Relaxed point defects in CuGaTe2 (I-42d)

Each is one defect in a periodic cell, named by the atoms that it adds and removes. Nearby atoms may have rearranged, and its site needn't be the most stable one. Unless it was free, the lattice is the bulk crystal's, which may come from another functional.

One Te vacancy (Cu12Ga12Te23, charge +2), relaxed in r2SCAN+rVV10:
47
Lattice="2.9995 -8.9985 -5.9794 2.9995 8.9985 -5.9794 8.9985 -2.9995 5.9794" pbc="T T T"
Cu 6 -3.09 -8.971
Cu 5.657 3.305 -8.654
Ga 9.286 -0.368 -8.624
Te 4.396 -4.403 -7.487
Te 4.489 1.484 -7.473
Te 7.43 -1.649 -7.426
Ga 6.322 -5.616 -6.336
Cu 9.012 -3.039 -5.956
Ga 5.962 5.959 -5.985
Ga 6.021 0.022 -5.934
Ga 12.016 0.001 -5.925
Te 4.428 -1.472 -4.481
Te 10.432 -1.51 -4.481
Te 7.629 1.487 -4.492
Te 4.433 4.451 -4.495
Te 7.589 -4.503 -4.4
Te 13.577 -4.546 -4.445
Cu 9.048 -6.051 -2.985
Ga 5.967 -2.957 -2.987
Ga 11.978 -3.035 -3.015
Cu 2.99 0.031 -3.016
Cu 9.017 -0.014 -2.975
Ga 6.069 2.996 -3.038
Te 10.462 -10.513 -1.529
Te 7.519 -7.423 -1.48
Te 4.53 -4.572 -1.486
Te 10.466 -4.563 -1.499
Te 1.537 -1.413 -1.503
Te 7.488 -1.415 -1.506
Te 4.515 1.434 -1.541
Te 10.526 1.428 -1.515
Te 7.512 4.567 -1.502
Cu 11.662 5.707 -0.301
Cu 6.024 -6.001 0.006
Cu 11.982 -5.92 0.015
Ga 8.973 -2.989 -0.012
Cu 6.029 0.045 -0.028
Cu 12.016 -0.018 -0.039
Ga 9.029 2.987 -0.03
Te 4.568 -1.477 1.41
Te 10.573 -7.443 1.475
Te 7.406 -4.468 1.494
Te 10.578 -1.505 1.452
Te 7.448 1.508 1.467
Ga 9 -0.037 2.914
Ga 8.985 -5.957 2.984
Cu 5.959 -2.961 2.962

One Te vacancy (Cu12Ga12Te23, charge -2), relaxed in r2SCAN+rVV10:
47
Lattice="2.9995 -8.9985 -5.9794 2.9995 8.9985 -5.9794 8.9985 -2.9995 5.9794" pbc="T T T"
Cu 6.089 -2.984 -8.941
Cu 5.813 3.22 -8.713
Te 4.574 -4.422 -7.481
Te 7.609 -1.577 -7.463
Te 4.552 1.491 -7.432
Cu 3.066 -2.986 -6.025
Ga 6.102 -0.118 -5.968
Ga 11.956 0.021 -5.995
Cu 3.065 2.996 -5.962
Cu 8.964 -3.145 -5.937
Ga 5.39 -6.567 -5.721
Te 7.415 -4.689 -4.583
Te 13.632 -4.487 -4.471
Te 10.431 -1.559 -4.499
Te 4.462 -1.511 -4.46
Te 7.629 1.494 -4.508
Te 4.505 4.501 -4.482
Ga 5.393 -8.468 -3.279
Ga 6.109 -3.058 -3.064
Cu 8.969 -5.968 -3.014
Ga 12.019 -3.007 -2.993
Cu 9.038 -0.018 -2.997
Cu 3.095 0.05 -2.978
Ga 6.024 2.926 -2.961
Te 10.511 -10.469 -1.559
Te 7.511 -7.495 -1.562
Te 4.603 -4.559 -1.468
Te 10.508 -4.577 -1.514
Te 1.605 -1.431 -1.494
Te 7.508 -1.433 -1.502
Te 10.566 1.421 -1.515
Te 7.553 4.569 -1.523
Te 4.502 1.492 -1.433
Cu 11.795 5.82 -0.284
Cu 6.136 -6.032 -0.005
Ga 9.043 -2.97 -0.019
Cu 5.973 -0.041 -0.004
Ga 9.047 3.008 -0.027
Ga 3.125 -2.974 0.067
Te 7.431 1.531 1.439
Te 10.625 -7.504 1.456
Te 7.469 -4.455 1.512
Te 10.594 -1.474 1.515
Te 4.441 -1.339 1.584
Cu 5.972 -2.913 2.937
Ga 9.066 -5.976 2.983
Ga 9.055 0.147 2.973

One Te vacancy (Cu12Ga12Te23, charge -1, atomic moments summing to 0.7 μB), relaxed in r2SCAN+rVV10:
47
Lattice="2.9995 -8.9985 -5.9794 2.9995 8.9985 -5.9794 8.9985 -2.9995 5.9794" pbc="T T T"
Cu 6.068 -3.049 -8.869
Cu 5.749 3.26 -8.73
Te 7.586 -1.488 -7.558
Te 4.52 1.514 -7.457
Te 4.583 -4.512 -7.384
Cu 3.069 -2.989 -6.033
Cu 8.977 -3.032 -6.023
Ga 6.078 -0.075 -5.994
Cu 3.035 2.997 -5.964
Ga 5.651 -6.46 -5.579
Te 7.499 -4.568 -4.576
Te 4.463 -1.497 -4.481
Te 10.425 -1.516 -4.52
Te 7.597 1.505 -4.505
Te 4.476 4.489 -4.472
Te 13.601 -4.559 -4.417
Ga 5.628 -8.548 -3.411
Cu 8.982 -5.956 -3.022
Ga 6.086 -3.015 -3.044
Ga 11.998 -2.997 -3.013
Cu 3.082 0.036 -2.978
Cu 9.024 0.006 -3.007
Ga 6.002 2.937 -2.953
Te 7.479 -7.455 -1.594
Te 10.517 -10.511 -1.513
Te 4.573 -4.563 -1.501
Te 10.517 -4.571 -1.515
Te 1.584 -1.433 -1.493
Te 7.532 -1.43 -1.503
Te 10.54 1.431 -1.507
Te 7.535 4.563 -1.518
Te 4.498 1.455 -1.413
Cu 11.753 5.733 -0.234
Ga 8.949 -8.972 -0.051
Cu 6.083 -6.027 -0.02
Ga 3.086 -2.997 0.05
Ga 9.037 -2.987 -0.008
Cu 6.007 -0.043 -0.002
Ga 9.014 2.987 -0.007
Te 10.585 -7.478 1.425
Te 7.44 -4.469 1.493
Te 10.592 -1.49 1.517
Te 4.504 -1.408 1.549
Te 7.437 1.502 1.485
Ga 9.032 -5.97 2.98
Cu 5.999 -2.946 2.97
Ga 9.064 0.083 3.008

One Ga vacancy (Cu12Ga11Te24, charge -3), loosely relaxed in r2SCAN+rVV10:
47
Lattice="2.9995 -8.9985 -5.9794 2.9995 8.9985 -5.9794 8.9985 -2.9995 5.9794" pbc="T T T"
Cu 6.008 -0.014 -11.926
Cu 6.095 -2.95 -8.891
Ga 8.955 -0.143 -8.916
Cu 5.904 2.955 -8.907
Te 4.508 -4.418 -7.46
Te 7.401 -1.413 -7.352
Te 4.572 1.449 -7.353
Ga 6.008 -6.029 -5.973
Cu 8.911 -2.968 -6.046
Ga 11.968 0.009 -5.971
Cu 3.055 2.989 -6.034
Ga 6.006 5.956 -5.981
Cu 3.031 -2.945 -5.919
Cu 8.98 2.919 -5.912
Te 4.567 -1.412 -4.611
Te 7.422 1.396 -4.619
Te 7.541 -4.495 -4.473
Te 10.381 -1.496 -4.512
Te 4.433 4.504 -4.457
Te 4.442 -7.506 -4.444
Te 13.558 -4.484 -4.425
Ga 5.847 -2.974 -3.054
Cu 3.049 -0.089 -3.06
Cu 8.944 0.084 -3.059
Ga 6.124 2.948 -3.078
Cu 9.002 -5.987 -2.988
Ga 12.01 2.987 -2.981
Cu 9.001 5.993 -2.99
Ga 12.03 -2.84 -2.936
Te 7.489 -1.456 -1.552
Te 10.505 -10.564 -1.484
Te 7.492 -7.451 -1.527
Te 4.5 -4.619 -1.48
Te 10.518 -4.546 -1.511
Te 1.516 -1.433 -1.493
Te 4.503 1.442 -1.543
Te 10.486 1.428 -1.499
Te 7.48 4.581 -1.483
Ga 8.988 -2.995 -0.03
Cu 6.025 0.013 -0.044
Ga 9.032 3.05 -0.012
Te 10.576 -7.5 1.487
Te 7.436 -4.518 1.49
Te 4.595 -1.505 1.455
Te 10.579 -1.502 1.479
Te 7.451 1.512 1.48
Ga 9.028 0.001 2.99

One Ga vacancy (Cu12Ga11Te24, charge -2, atomic moments summing to 0.8 μB), loosely relaxed in r2SCAN+rVV10:
47
Lattice="2.9995 -8.9985 -5.9794 2.9995 8.9985 -5.9794 8.9985 -2.9995 5.9794" pbc="T T T"
Cu 6.012 -0.012 -11.942
Cu 6.081 -2.958 -8.915
Ga 8.946 -0.116 -8.914
Cu 5.914 2.957 -8.922
Te 4.507 -4.413 -7.466
Te 7.396 -1.445 -7.368
Te 4.582 1.474 -7.367
Ga 6.017 -6.023 -5.982
Cu 8.928 -2.972 -6.023
Ga 11.977 0.01 -5.969
Cu 3.04 2.995 -6.022
Ga 6.009 5.966 -5.974
Cu 3.03 -2.951 -5.915
Cu 8.979 2.923 -5.918
Te 4.571 -1.413 -4.625
Te 7.428 1.409 -4.618
Te 4.439 -7.499 -4.462
Te 7.54 -4.486 -4.471
Te 10.393 -1.492 -4.499
Te 4.442 4.494 -4.46
Te 13.565 -4.485 -4.445
Cu 3.055 -0.094 -3.069
Cu 8.936 0.076 -3.06
Ga 6.124 2.943 -3.053
Cu 8.998 -5.987 -2.99
Ga 5.844 -2.965 -3.043
Ga 12.009 2.992 -2.971
Ga 12.039 -2.875 -2.927
Te 10.504 -10.565 -1.491
Te 7.492 -7.444 -1.521
Te 4.498 -4.614 -1.48
Te 10.513 -4.557 -1.507
Te 7.488 -1.455 -1.545
Te 1.525 -1.429 -1.497
Te 4.503 1.431 -1.544
Te 10.477 1.421 -1.507
Te 7.488 4.593 -1.484
Ga 8.987 -2.997 -0.019
Cu 6.016 0.004 -0.039
Ga 9.015 3.037 0.006
Te 10.576 -7.495 1.493
Te 7.432 -4.521 1.49
Te 4.586 -1.498 1.471
Te 10.582 -1.507 1.481
Te 7.438 1.504 1.484
Cu 6.004 -3.004 2.983
Ga 9.026 0.003 2.994

One interstitial Te atom (Cu12Ga12Te25, charge -2), loosely relaxed in r2SCAN+rVV10:
49
Lattice="2.9995 -8.9985 -5.9794 2.9995 8.9985 -5.9794 8.9985 -2.9995 5.9794" pbc="T T T"
Cu 5.976 -2.99 -8.975
Ga 8.939 0.026 -8.939
Te 4.492 -4.549 -7.608
Te 4.509 1.596 -7.562
Te 7.444 -1.544 -7.457
Ga 6.001 -6.156 -6.192
Cu 9.02 -2.995 -6.04
Ga 5.957 0.054 -5.994
Cu 3.087 2.992 -5.969
Te 7.383 -4.505 -4.723
Te 4.283 -1.495 -4.67
Te 10.512 -1.448 -4.619
Te 7.563 1.599 -4.566
Te 4.438 -7.503 -4.533
Te 13.564 -4.491 -4.512
Te 4.484 4.54 -4.473
Te 2.205 1.469 -4.101
Te 10.252 -6.867 -4.03
Ga 5.736 -3.066 -3.338
Cu 8.973 0.043 -3.171
Cu 3.025 -5.983 -3.054
Ga 11.97 -3.009 -3.027
Ga 6.013 2.986 -2.974
Ga 11.936 2.888 -2.942
Cu 8.549 -5.481 -2.722
Cu 3.279 -0.309 -2.7
Te 7.771 -2.052 -2.31
Te 10.615 -10.539 -1.587
Te 7.463 -7.416 -1.461
Te 4.498 -4.54 -1.543
Te 7.53 4.576 -1.536
Te 10.495 -4.486 -1.391
Te 1.482 -1.52 -1.444
Te 4.747 1.277 -1.395
Te 10.41 1.338 -1.434
Cu 12.01 -6.11 -0.181
Ga 9.133 -9.015 -0.11
Cu 6.069 -5.859 0.002
Ga 3.068 -2.98 0.022
Ga 8.876 2.978 0.091
Te 8.1 -0.644 0.26
Ga 9.468 -2.838 0.415
Cu 5.871 0.465 0.658
Te 10.59 -7.477 1.456
Te 7.575 -4.454 1.518
Te 4.558 -1.468 1.603
Ga 9.055 -0.028 2.636
Cu 6.072 -3.013 2.997
Cu 8.994 -2.997 5.962

One interstitial Te atom (Cu12Ga12Te25, charge -1, atomic moments summing to 0.6 μB), loosely relaxed in r2SCAN+rVV10:
49
Lattice="2.9995 -8.9985 -5.9794 2.9995 8.9985 -5.9794 8.9985 -2.9995 5.9794" pbc="T T T"
Cu 5.979 -2.999 -8.963
Ga 8.92 0.022 -8.917
Te 4.483 -4.533 -7.58
Te 4.517 1.594 -7.545
Te 7.443 -1.559 -7.44
Ga 5.979 -6.119 -6.154
Cu 9.025 -2.995 -6.023
Ga 5.963 0.046 -5.988
Cu 3.084 2.998 -5.975
Te 7.424 -4.512 -4.682
Te 4.3 -1.481 -4.625
Te 10.564 -1.457 -4.645
Te 7.558 1.588 -4.555
Te 4.432 -7.491 -4.513
Te 13.586 -4.49 -4.504
Te 4.473 4.532 -4.466
Te 2.099 1.478 -4.175
Te 10.353 -6.961 -4.073
Ga 5.752 -3.066 -3.268
Cu 9.057 0.073 -3.225
Cu 3.024 -5.969 -3.034
Ga 11.994 -3.006 -3.022
Ga 6.019 2.996 -2.975
Ga 11.956 2.903 -2.938
Cu 8.642 -5.568 -2.752
Cu 3.236 -0.219 -2.726
Te 7.873 -2.03 -2.363
Te 10.596 -10.558 -1.592
Te 7.467 -7.417 -1.465
Te 4.501 -4.542 -1.511
Te 1.486 -1.499 -1.451
Te 10.437 1.341 -1.452
Te 7.525 4.574 -1.522
Te 10.518 -4.495 -1.398
Te 4.701 1.333 -1.397
Ga 9.15 -8.979 -0.124
Cu 12.019 -6.087 -0.143
Cu 6.059 -5.888 0.007
Ga 3.043 -2.977 0.027
Cu 0.007 0.01 -0.016
Ga 8.941 2.998 0.047
Te 7.972 -0.702 0.135
Ga 9.371 -2.903 0.389
Cu 5.803 0.483 0.651
Te 10.595 -7.467 1.468
Te 7.532 -4.475 1.539
Te 4.524 -1.464 1.613
Ga 9.026 -0.054 2.688
Cu 6.037 -3.007 2.992

Te in place of one Cu atom (Cu11Ga12Te25, charge +3), loosely relaxed in r2SCAN+rVV10:
48
Lattice="2.9995 -8.9985 -5.9794 2.9995 8.9985 -5.9794 8.9985 -2.9995 5.9794" pbc="T T T"
Cu 6.056 -3.057 -8.913
Ga 9.071 -0.084 -8.856
Cu 5.942 3.05 -8.925
Te 4.506 1.569 -7.465
Te 4.476 -4.426 -7.448
Te 7.487 -1.585 -7.442
Ga 6.103 -5.927 -6.062
Cu 8.996 -3.012 -5.967
Ga 6.011 0.018 -5.972
Cu 8.99 2.995 -5.957
Te 3.01 8.982 -5.969
Ga 11.925 0.051 -5.907
Ga 6.053 5.898 -5.89
Te 7.591 -4.489 -4.455
Te 4.455 -1.504 -4.511
Te 10.395 -1.507 -4.479
Te 7.575 1.497 -4.485
Te 4.405 4.467 -4.483
Te 4.622 -7.295 -4.275
Te 13.335 -4.741 -4.257
Cu 3.069 0.05 -3.06
Ga 11.926 2.929 -3.079
Cu 8.91 5.968 -3.062
Cu 8.999 -5.987 -2.97
Ga 6.007 -2.983 -2.986
Cu 8.983 0 -2.989
Ga 6.009 2.986 -3.014
Ga 11.909 -2.93 -2.899
Te 10.26 -10.342 -1.744
Te 1.752 -1.645 -1.715
Te 7.501 -7.392 -1.479
Te 4.521 -4.579 -1.494
Te 10.463 -4.567 -1.46
Te 7.493 -1.418 -1.499
Te 4.523 1.424 -1.507
Te 10.507 1.398 -1.51
Te 7.461 4.587 -1.517
Ga 8.919 2.937 -0.13
Cu 11.996 -5.967 0.002
Ga 8.965 -2.989 -0.009
Cu 6.015 0.01 -0.017
Cu 12.002 -0.01 -0.012
Te 10.589 -7.504 1.455
Te 7.411 -4.486 1.489
Te 4.555 -1.466 1.455
Te 10.579 -1.512 1.461
Te 7.397 1.527 1.482
Ga 9.082 0.073 2.877

Te in place of one Cu atom (Cu11Ga12Te25, charge +1), loosely relaxed in r2SCAN+rVV10:
48
Lattice="2.9995 -8.9985 -5.9794 2.9995 8.9985 -5.9794 8.9985 -2.9995 5.9794" pbc="T T T"
Cu 5.883 -2.968 -8.985
Ga 9.047 -0.096 -8.89
Cu 5.873 3.027 -8.871
Te 4.46 -4.423 -7.459
Te 7.467 -1.608 -7.502
Te 4.436 1.531 -7.441
Ga 6.077 -5.895 -5.999
Cu 8.998 -2.96 -5.985
Ga 6.049 0.02 -6.024
Ga 11.879 -0.012 -5.852
Cu 9.013 2.938 -5.936
Ga 6.032 5.82 -5.872
Te 4.513 -1.511 -4.574
Te 7.628 -4.455 -4.452
Te 13.469 -4.441 -4.455
Te 7.548 1.495 -4.453
Te 10.349 -1.516 -4.396
Te 4.347 4.471 -4.424
Te 4.603 -7.275 -4.26
Cu 3.166 0.098 -3.159
Cu 8.981 -6.012 -2.964
Ga 5.986 -3.022 -2.986
Ga 11.919 2.903 -3.016
Ga 5.984 3.001 -2.971
Cu 8.887 5.972 -3.033
Ga 11.918 -3.061 -2.925
Cu 8.948 0.018 -2.921
Te 1.958 -1.842 -1.866
Te 10.235 -10.38 -1.65
Te 7.496 -7.456 -1.464
Te 4.541 -4.66 -1.469
Te 7.454 -1.451 -1.474
Te 4.498 1.437 -1.478
Te 7.46 4.572 -1.479
Te 10.43 -4.6 -1.423
Te 10.455 1.432 -1.431
Te 0.661 0.393 -0.602
Cu 11.976 -6.012 0.029
Ga 8.938 -3.019 0.022
Cu 5.993 0.004 -0.007
Cu 11.962 -0.022 0.026
Ga 8.971 3.048 0.043
Te 4.535 -1.501 1.438
Te 10.536 -7.55 1.472
Te 7.387 -4.514 1.534
Te 10.509 -1.513 1.503
Te 7.382 1.533 1.468
Ga 8.976 0.07 2.94

Te in place of one Ga atom (Cu12Ga11Te25, charge +1), relaxed in r2SCAN+rVV10:
48
Lattice="2.9995 -8.9985 -5.9794 2.9995 8.9985 -5.9794 8.9985 -2.9995 5.9794" pbc="T T T"
Cu 5.981 -3.063 -9.027
Te 7.685 -1.784 -7.667
Te 4.323 1.788 -7.659
Te 4.5 -4.439 -7.476
Ga 5.997 -6.008 -5.981
Cu 9.042 -3.055 -5.975
Te 5.973 -0.038 -6.011
Ga 11.973 -0.018 -6.002
Cu 14.966 -2.981 -5.939
Te 4.431 -7.5 -4.475
Te 7.569 -4.511 -4.492
Te 13.557 -4.496 -4.469
Te 10.378 -1.489 -4.516
Te 4.455 4.471 -4.521
Te 4.224 -1.689 -4.274
Te 7.73 1.639 -4.332
Ga 6.06 -8.995 -3.052
Cu 9 -5.999 -2.988
Cu 3.025 -5.942 -3.043
Ga 11.946 -2.994 -3.044
Ga 6.018 -3.064 -2.94
Cu 2.932 0.019 -2.912
Cu 9.04 -0.013 -2.943
Ga 5.993 3.039 -2.942
Te 10.497 -10.568 -1.49
Te 7.494 -7.43 -1.502
Te 4.489 -4.602 -1.457
Te 10.5 -4.559 -1.508
Te 7.51 -1.444 -1.503
Te 4.504 1.431 -1.496
Te 10.493 1.451 -1.473
Te 7.55 4.571 -1.492
Te 1.454 -1.427 -1.437
Cu 6.051 -5.97 0.01
Cu 11.969 -6.027 -0.031
Ga 3.017 -2.983 0
Ga 9.02 -2.993 -0.004
Cu 6.028 0.006 -0.031
Cu 11.945 0.017 0.028
Ga 8.991 2.994 0.025
Te 10.532 -7.499 1.46
Te 7.46 -4.477 1.508
Te 4.624 -1.503 1.461
Te 10.565 -1.498 1.515
Te 7.416 1.496 1.498
Ga 9.008 -5.998 3.001
Cu 6.02 -2.99 2.982
Ga 8.986 0.005 2.992

Cu in place of one Te atom (Cu13Ga12Te23, charge -1), relaxed in r2SCAN+rVV10:
48
Lattice="2.9995 -8.9985 -5.9794 2.9995 8.9985 -5.9794 8.9985 -2.9995 5.9794" pbc="T T T"
Cu 6.106 -2.919 -9.025
Ga 8.546 0.186 -8.993
Cu 5.966 3.012 -8.883
Te 4.52 -4.312 -7.607
Te 4.567 1.493 -7.442
Te 7.562 -1.676 -7.349
Ga 5.509 -6.203 -5.96
Ga 11.965 0.004 -5.984
Cu 3.071 2.99 -5.974
Cu 9.028 -3.167 -5.878
Ga 6.058 -0.098 -5.929
Te 7.423 -4.664 -4.556
Cu 4.284 -7.511 -4.476
Te 13.667 -4.402 -4.51
Te 4.422 -1.523 -4.457
Te 10.434 -1.546 -4.464
Te 7.601 1.495 -4.478
Te 4.501 4.506 -4.497
Cu 8.943 -6.009 -3.008
Ga 6.06 -3.05 -3.037
Ga 12.025 -3.016 -2.979
Cu 3.063 0.047 -2.989
Cu 9.012 -0.016 -2.971
Ga 6.015 2.965 -2.955
Te 10.523 -10.464 -1.554
Te 7.478 -7.505 -1.533
Te 4.559 -4.589 -1.496
Te 10.47 -4.577 -1.522
Te 1.588 -1.404 -1.476
Te 7.462 -1.419 -1.486
Te 10.569 1.42 -1.512
Te 7.564 4.574 -1.511
Te 4.454 1.511 -1.448
Cu 6.078 -6.029 -0.002
Cu 12.019 -5.989 -0.047
Ga 3.104 -2.976 0.039
Ga 9.01 -2.97 -0.022
Cu 5.931 0.001 0.007
Ga 9.082 3.027 -0.022
Te 7.431 1.552 1.424
Te 10.65 -7.547 1.459
Te 7.467 -4.487 1.506
Te 10.587 -1.478 1.489
Te 4.47 -1.38 1.59
Ga 9.026 0.12 2.93
Ga 9.085 -5.988 2.993
Cu 6.009 -2.939 2.953
Cu 8.979 -2.954 5.83

Cu in place of one Te atom (Cu13Ga12Te23, charge -3), loosely relaxed in r2SCAN+rVV10:
48
Lattice="2.9995 -8.9985 -5.9794 2.9995 8.9985 -5.9794 8.9985 -2.9995 5.9794" pbc="T T T"
Cu 6.066 -2.926 -8.986
Ga 8.181 0.694 -8.741
Te 4.588 -4.416 -7.534
Te 7.491 -1.559 -7.355
Te 4.567 1.53 -7.433
Cu 3.019 3.015 -6.021
Cu 3.021 -3.2 -5.899
Cu 8.998 -3.03 -5.882
Ga 5.906 -0.095 -5.869
Ga 5.695 -6.25 -5.805
Cu 5.315 -8.629 -5.169
Te 7.504 -4.562 -4.479
Te 7.578 1.484 -4.501
Te 4.474 4.557 -4.535
Te 13.552 -4.425 -4.446
Te 4.344 -1.567 -4.368
Te 10.466 -1.528 -4.413
Cu 3.826 -6.938 -4.33
Ga 6.032 3.038 -3.037
Cu 8.963 -5.973 -2.921
Ga 6.032 -3.041 -2.944
Cu 3.007 0.079 -2.924
Cu 9.058 0.058 -2.949
Ga 11.979 -3.031 -2.833
Te 10.492 -10.563 -1.628
Te 4.433 -4.587 -1.569
Te 7.499 -1.389 -1.494
Te 4.548 1.562 -1.516
Te 10.585 1.557 -1.536
Te 7.495 4.628 -1.507
Te 7.514 -7.495 -1.442
Te 10.485 -4.643 -1.335
Te 1.497 -1.199 -1.285
Cu 5.985 -5.972 -0.053
Ga 9.097 -9.046 0.023
Ga 8.922 -2.989 0.042
Ga 3.087 -2.92 -0.025
Cu 5.962 0.025 0
Ga 9.032 3.03 -0.028
Cu 11.903 -11.775 0.127
Te 11.006 -8.092 1.525
Te 7.28 -4.394 1.49
Te 10.571 -1.472 1.479
Te 4.29 -1.204 1.535
Te 7.41 1.555 1.491
Ga 9.31 -5.914 2.811
Cu 5.826 -2.83 2.915
Ga 9.029 0.084 2.97

Cu in place of one Te atom (Cu13Ga12Te23, charge -2, atomic moments summing to 0.6 μB), relaxed in r2SCAN+rVV10:
48
Lattice="2.9995 -8.9985 -5.9794 2.9995 8.9985 -5.9794 8.9985 -2.9995 5.9794" pbc="T T T"
Cu 6.093 -2.92 -9.021
Ga 8.53 0.316 -9.01
Cu 6.002 2.972 -8.87
Te 4.537 -4.344 -7.593
Te 7.574 -1.638 -7.389
Te 4.56 1.493 -7.425
Cu 3.04 -3.006 -6.023
Cu 3.049 2.995 -5.98
Ga 5.528 -6.25 -5.875
Cu 9.039 -3.113 -5.894
Ga 6.066 -0.106 -5.933
Te 7.472 -4.621 -4.554
Cu 4.158 -7.557 -4.518
Te 13.681 -4.396 -4.538
Te 10.466 -1.534 -4.464
Te 7.614 1.486 -4.482
Te 4.49 4.506 -4.506
Te 4.429 -1.524 -4.448
Cu 8.947 -6.004 -2.989
Ga 6.074 -3.055 -3.035
Ga 12.048 -3.026 -2.988
Cu 3.057 0.048 -2.981
Cu 9.044 -0.007 -2.961
Ga 6.014 2.963 -2.968
Te 10.494 -10.513 -1.608
Te 7.507 -7.507 -1.5
Te 4.564 -4.588 -1.49
Te 10.493 -4.579 -1.514
Te 1.55 -1.37 -1.466
Te 7.482 -1.422 -1.493
Te 4.468 1.511 -1.451
Te 10.57 1.457 -1.507
Te 7.551 4.56 -1.511
Ga 9.023 -9.009 -0.014
Cu 6.086 -6.028 0.002
Ga 3.075 -2.964 0.016
Ga 9.014 -2.98 -0.019
Cu 5.923 -0.036 -0.008
Ga 9.05 3.018 0.035
Te 7.384 1.511 1.446
Te 10.695 -7.579 1.471
Te 7.465 -4.486 1.503
Te 10.578 -1.475 1.49
Te 4.414 -1.368 1.572
Cu 5.948 -2.949 2.912
Ga 9.006 0.112 2.949
Ga 9.119 -5.988 2.979
Cu 8.974 -2.908 5.84

Cu in place of one Te atom (Cu13Ga12Te23, charge -4, atomic moments summing to 0.6 μB), loosely relaxed in r2SCAN+rVV10:
48
Lattice="2.9995 -8.9985 -5.9794 2.9995 8.9985 -5.9794 8.9985 -2.9995 5.9794" pbc="T T T"
Cu 6.079 -2.943 -8.979
Ga 7.987 0.921 -8.682
Te 4.619 -4.444 -7.519
Te 7.502 -1.52 -7.39
Te 4.552 1.514 -7.414
Cu 3.049 -3.19 -5.917
Cu 9.004 -2.982 -5.887
Ga 5.921 -0.11 -5.868
Cu 14.912 -2.873 -5.847
Ga 5.715 -6.303 -5.742
Cu 5.256 -8.73 -5.078
Cu 3.742 -6.99 -4.484
Te 7.543 -4.541 -4.478
Te 7.581 1.494 -4.512
Te 4.499 4.568 -4.549
Te 13.525 -4.474 -4.44
Te 4.356 -1.567 -4.365
Te 10.514 -1.503 -4.435
Cu 9.076 0.062 -2.978
Ga 6.026 3.034 -3.035
Cu 8.943 -5.991 -2.888
Ga 6.042 -3.053 -2.942
Cu 3.013 0.082 -2.924
Ga 11.971 -3.036 -2.84
Te 10.514 -10.584 -1.577
Te 4.438 -4.601 -1.577
Te 10.584 1.573 -1.557
Te 7.528 -1.388 -1.518
Te 4.56 1.545 -1.502
Te 7.489 4.615 -1.489
Te 7.523 -7.544 -1.426
Te 10.481 -4.644 -1.325
Te 1.513 -1.25 -1.324
Cu 5.99 -5.981 -0.078
Ga 9.189 -8.968 0.045
Ga 3.146 -2.902 -0.048
Cu 5.99 -0.009 -0.009
Cu 12.012 0.039 -0.043
Ga 9.013 2.985 -0.013
Ga 8.899 -2.996 0.053
Te 7.169 -4.31 1.474
Te 10.573 -1.475 1.474
Te 4.299 -1.187 1.531
Te 7.4 1.525 1.521
Te 11.092 -8.059 1.564
Ga 9.274 -5.864 2.672
Cu 5.779 -2.765 2.97
Ga 9.038 0.06 2.999

Cu in place of one Ga atom (Cu13Ga11Te24, charge -2), relaxed in r2SCAN+rVV10:
48
Lattice="2.9995 -8.9985 -5.9794 2.9995 8.9985 -5.9794 8.9985 -2.9995 5.9794" pbc="T T T"
Cu 5.99 -0.005 -11.93
Cu 5.946 2.99 -8.959
Cu 6.058 -2.996 -8.947
Ga 8.955 -0.089 -8.933
Te 4.502 -4.418 -7.468
Te 7.445 -1.523 -7.416
Te 4.553 1.519 -7.422
Ga 6.006 -6.015 -5.978
Cu 3.006 -2.977 -5.954
Cu 8.962 -2.997 -6.01
Cu 5.994 -0.004 -5.974
Ga 11.964 0.005 -5.973
Cu 3.034 2.979 -6.013
Ga 6.006 5.965 -5.975
Cu 8.988 2.966 -5.945
Te 4.434 -7.5 -4.463
Te 7.546 -4.491 -4.475
Te 10.398 -1.509 -4.495
Te 4.464 -1.45 -4.538
Te 7.53 1.434 -4.537
Te 4.443 4.472 -4.477
Te 13.561 -4.502 -4.445
Cu 8.994 -5.99 -2.984
Ga 5.905 -2.969 -3.033
Ga 12.035 -2.908 -2.958
Cu 3.006 -0.045 -2.996
Cu 8.999 0.036 -3.002
Ga 6.088 2.954 -3.046
Ga 12 2.997 -2.979
Te 10.494 -10.562 -1.486
Te 7.481 -7.443 -1.516
Te 4.497 -4.599 -1.494
Te 10.511 -4.55 -1.509
Te 1.497 -1.436 -1.471
Te 7.5 -1.449 -1.527
Te 4.506 1.441 -1.521
Te 10.504 1.431 -1.48
Te 7.494 4.569 -1.489
Ga 9.002 -2.995 -0.011
Cu 6.014 0.001 -0.027
Ga 9.014 3.024 -0.006
Te 10.552 -7.492 1.48
Te 7.434 -4.504 1.491
Te 4.579 -1.501 1.472
Te 10.582 -1.499 1.494
Te 7.433 1.506 1.489
Cu 5.999 -3 2.988
Ga 9.015 0.002 2.991
